Relaxed structures: I4122 CdAs2(100) on Pn-3m SiC2N4(111)

2 cells of CdAs2(100) on 1 of SiC2N4(111), with [011] along [10-1]; the film is strained by +1.7% and −0.1% in the plane and −1.2% along its normal. The learned potential PET-MAD placed the film on the substrate, for up to three pairs of terminations. DFT then relaxed up to 6 Å on each side of the interface, with the rest of the substrate held and the rest of the film rigid, and the same atoms of each slab alone.

The strained slab of I4122 CdAs2(100) alone (48 As and 24 Cd atoms), relaxed in r2SCAN+rVV10:
72
Lattice="9.3895 0 0 -4.6948 8.1316 0 0 0 38.4" pbc="T T F"
Cd 4.953 1.137 7.733
Cd -2.089 5.204 7.732
As 7.332 2.009 7.763
As 0.289 6.075 7.762
As 7.814 0.061 9.198
As 0.771 4.128 9.198
As 6.273 3.555 9.384
As -0.768 7.62 9.384
As -1.101 3.925 10.8
As 1.247 7.991 10.8
Cd -0.3 1.308 11.17
Cd 2.047 5.374 11.17
Cd 5.012 2.251 11.501
Cd -2.03 6.316 11.501
As 2.314 1.882 11.718
As 4.661 5.948 11.718
As 3.022 0.142 13.265
As 1.605 3.626 13.263
As 5.37 4.207 13.265
As 3.953 7.692 13.263
As 3.484 3.92 14.791
As -3.558 7.986 14.791
Cd 4.356 1.394 15.263
Cd 0.262 2.384 15.258
Cd -2.686 5.46 15.263
Cd 2.609 6.45 15.258
As 7.005 1.884 15.671
As -0.037 5.95 15.671
As 7.717 0.142 17.215
As 6.3 3.626 17.213
As 0.675 4.207 17.215
As -0.742 7.692 17.213
As -1.211 3.92 18.741
As 1.137 7.986 18.741
Cd -0.339 1.394 19.213
Cd 4.956 2.384 19.208
Cd 2.009 5.46 19.213
Cd -2.086 6.45 19.208
As 2.31 1.884 19.621
As 4.658 5.95 19.621
As 3.022 0.142 21.165
As 1.605 3.626 21.163
As 5.37 4.207 21.165
As 3.953 7.692 21.163
As 3.484 3.92 22.69
As -3.558 7.986 22.69
Cd 4.356 1.394 23.163
Cd 0.262 2.384 23.158
Cd -2.686 5.46 23.163
Cd 2.609 6.45 23.158
As 7.005 1.884 23.571
As -0.037 5.95 23.571
As 7.717 0.142 25.115
As 6.3 3.626 25.112
As 0.675 4.207 25.115
As -0.742 7.692 25.112
As -1.208 3.926 26.624
As 1.14 7.992 26.624
Cd -0.208 1.426 26.963
Cd 2.139 5.492 26.963
Cd 5.011 2.4 27.205
Cd -2.032 6.465 27.205
As 2.364 1.789 27.605
As 4.712 5.855 27.605
As 1.689 3.693 29.011
As 4.036 7.759 29.011
As 3.105 0.06 29.183
As 5.452 4.126 29.183
As 3.551 3.626 30.628
As -3.491 7.692 30.628
Cd 0.648 2.06 30.709
Cd 2.995 6.126 30.709
